Relaxed structures from a DFT study of these cases:
- Pt in place of one Ta atom 1.3 Å below the Al-terminated Al3Ta(110) surface
- Pt in place of one Ta atom 4.0 Å below the Al-terminated Al3Ta(110) surface

They can include metastable forms, forms that only their symmetry keeps from distorting, and reference structures, such as a clean host or a free molecule. Many lattices were held, and may come from another functional. Learned potentials proposed many of the starting structures, and made any amorphous part.

A slab (42 Al, 1 Pt and 11 Ta atoms), relaxed in rev-vdW-DF2 with the first 18 atoms held:
54
Lattice="8.5481 0 0 -4.2741 8.1571 0 0 0 24.4" pbc="T T F"
Al 2.137 1.359 5.5
Al 6.411 1.359 5.5
Al -2.137 4.079 5.5
Al 2.137 4.079 5.5
Al -2.137 6.798 5.5
Al 2.137 6.798 5.5
Ta 0 0 6.859
Al 4.274 0 6.859
Al 0 2.719 6.859
Ta 4.274 2.719 6.859
Ta 0 5.438 6.859
Al 4.274 5.438 6.859
Al 2.137 1.359 8.219
Al 6.411 1.359 8.219
Al -2.137 4.079 8.219
Al 2.137 4.079 8.219
Al -2.137 6.798 8.219
Al 2.137 6.798 8.219
Ta 4.274 0.001 9.599
Ta 0 2.718 9.599
Al 4.274 2.721 9.58
Al 0 5.438 9.602
Ta 4.274 5.438 9.604
Al 4.274 8.154 9.581
Al 2.137 1.359 10.937
Al 6.411 1.359 10.937
Al 2.149 4.078 10.956
Al 6.399 4.078 10.956
Al -2.149 6.797 10.956
Al 2.149 6.797 10.956
Ta 0 0.009 12.278
Al 4.274 0.005 12.297
Al 0 2.715 12.297
Ta 4.274 2.709 12.276
Ta 0 5.438 12.341
Al 4.273 5.437 12.34
Al 2.137 1.36 13.633
Al 6.411 1.36 13.633
Al 2.134 4.053 13.676
Al 6.413 4.054 13.675
Al -2.134 6.825 13.677
Al 2.134 6.824 13.676
Pt 4.274 5.448 14.848
Ta 0 2.723 14.965
Ta 0 8.156 14.965
Al 4.274 2.774 15.239
Al 0 5.439 15.212
Al 4.274 8.109 15.245
Al 2.138 1.362 16.269
Al 6.41 1.362 16.268
Al -2.062 4.111 16.443
Al 2.062 4.111 16.443
Al -2.061 6.768 16.444
Al 2.061 6.768 16.444

A slab (42 Al, 1 Pt and 11 Ta atoms), relaxed in rev-vdW-DF2 with the first 18 atoms held:
54
Lattice="8.5481 0 0 -4.2741 8.1571 0 0 0 24.4" pbc="T T F"
Al 2.137 1.359 5.5
Al 6.411 1.359 5.5
Al -2.137 4.079 5.5
Al 2.137 4.079 5.5
Al -2.137 6.798 5.5
Al 2.137 6.798 5.5
Ta 0 0 6.859
Al 4.274 0 6.859
Al 0 2.719 6.859
Ta 4.274 2.719 6.859
Ta 0 5.438 6.859
Al 4.274 5.438 6.859
Al 2.137 1.359 8.219
Al 6.411 1.359 8.219
Al -2.137 4.079 8.219
Al 2.137 4.079 8.219
Al -2.137 6.798 8.219
Al 2.137 6.798 8.219
Ta 0 2.72 9.597
Al 4.274 2.723 9.583
Al 0 5.434 9.583
Ta 4.274 5.436 9.597
Al 0 0 9.708
Ta 4.274 0 9.66
Al 2.13 1.379 10.933
Al 6.418 1.378 10.933
Al -2.137 4.079 10.948
Al 2.137 4.079 10.948
Al -2.144 6.778 10.933
Al 2.144 6.778 10.933
Al 4.273 0 12.336
Al 0 2.618 12.32
Ta 4.274 2.694 12.31
Ta 0 5.462 12.31
Al 4.274 5.538 12.321
Pt 0.001 0 12.793
Al -2.137 4.078 13.647
Al 2.137 4.078 13.647
Al 2.148 1.372 13.707
Al 6.4 1.372 13.707
Al -2.126 6.784 13.707
Al 2.127 6.784 13.707
Ta 4.274 -0.001 15.004
Ta 0 2.747 15.06
Ta 4.274 5.409 15.06
Al 4.274 2.718 15.263
Al 0 5.438 15.263
Al 0 0 15.421
Al 2.148 1.356 16.336
Al 6.401 1.356 16.336
Al -2.137 4.078 16.297
Al 2.137 4.078 16.297
Al -2.127 6.8 16.336
Al 2.127 6.8 16.336
